Relaxed structures: Si0.75Ge0.125Sn0.125/Ge on Ge(001)

Each layer is strained to the substrate's lattice, and an alloy is one quasirandom cell.

A superlattice of the two layers (Ge54Si37Sn5), relaxed in r2SCAN:
96
Lattice="7.9903 0 0 0 7.9903 0 0 0 33.5852" pbc="T T T"
Si 0.002 4.007 0.726
Si 4.003 3.999 0.763
Si 0.003 7.971 0.793
Sn 4.001 7.982 0.768
Si 1.971 4.005 2.058
Si 6.031 4.021 2.071
Si 1.89 7.976 2.207
Si 6.11 7.956 2.21
Si 1.955 2.039 3.419
Ge 6.055 2.033 3.483
Si 1.99 5.945 3.465
Si 6.019 5.949 3.487
Si 3.945 2.114 4.686
Si 3.994 5.865 4.761
Si 0.076 2.019 4.873
Ge 0.022 5.963 4.898
Si 0.072 0.042 6.233
Sn 3.947 0.038 6.154
Si 0.034 3.945 6.235
Si 3.968 3.941 6.16
Si 5.993 3.875 7.445
Ge 6.099 0.13 7.585
Si 1.999 3.965 7.58
Si 1.916 0.021 7.72
Si 2.051 5.946 8.916
Sn 5.921 5.93 8.93
Si 1.966 2.04 9.03
Ge 6.028 2.082 9.044
Si 3.962 2.117 10.324
Si 3.854 5.864 10.386
Si 0.035 2.046 10.476
Sn 0.11 5.972 10.553
Sn 3.96 0.016 11.788
Si 3.946 3.97 11.796
Si 0.024 0.145 11.918
Si 0.022 3.868 11.969
Si 6.076 0.008 13.245
Si 2.019 3.948 13.246
Si 5.951 3.994 13.162
Si 1.905 0.054 13.324
Si 1.999 5.982 14.536
Si 5.981 5.98 14.51
Si 2.004 2.017 14.649
Ge 5.97 2.019 14.592
Si 0.008 2.028 15.941
Si 3.995 6 15.854
Ge 7.98 5.961 15.893
Si 3.974 1.996 15.959
Ge 7.982 0.018 17.278
Ge 3.992 4.02 17.271
Ge 7.983 3.977 17.334
Ge 3.993 7.97 17.276
Ge 2.006 4.006 18.72
Ge 5.974 4.002 18.723
Ge 1.993 7.981 18.704
Ge 5.988 7.986 18.707
Ge 2.005 1.995 20.123
Ge 5.979 1.995 20.129
Ge 1.993 5.997 20.141
Ge 5.991 5.997 20.138
Ge 7.989 1.998 21.541
Ge 3.991 1.994 21.558
Ge 3.993 5.997 21.556
Ge 7.987 5.994 21.56
Ge 3.994 0 22.975
Ge 7.989 0.004 22.973
Ge 3.994 3.996 22.975
Ge 7.989 3.992 22.974
Ge 2 0 24.392
Ge 5.988 0.001 24.392
Ge 1.997 3.994 24.398
Ge 5.991 3.994 24.398
Ge 2.002 1.992 25.816
Ge 5.989 1.992 25.816
Ge 2.002 5.997 25.817
Ge 5.99 5.997 25.817
Ge 0.001 1.983 27.227
Ge 3.996 1.997 27.246
Ge 0.002 6.005 27.229
Ge 3.996 5.991 27.248
Ge 0.002 3.992 28.613
Ge 0.003 0 28.675
Ge 3.997 0.001 28.671
Ge 3.997 3.991 28.675
Ge 2.004 0.002 30.102
Ge 5.991 0.001 30.099
Ge 1.965 3.989 30.059
Ge 6.03 3.991 30.058
Ge 1.978 2.016 31.511
Ge 6.02 2.015 31.504
Ge 1.981 5.971 31.493
Ge 6.017 5.972 31.492
Ge 4.003 2.114 32.879
Ge 4 5.872 32.866
Ge 0 1.985 32.984
Ge 0.004 6 32.955
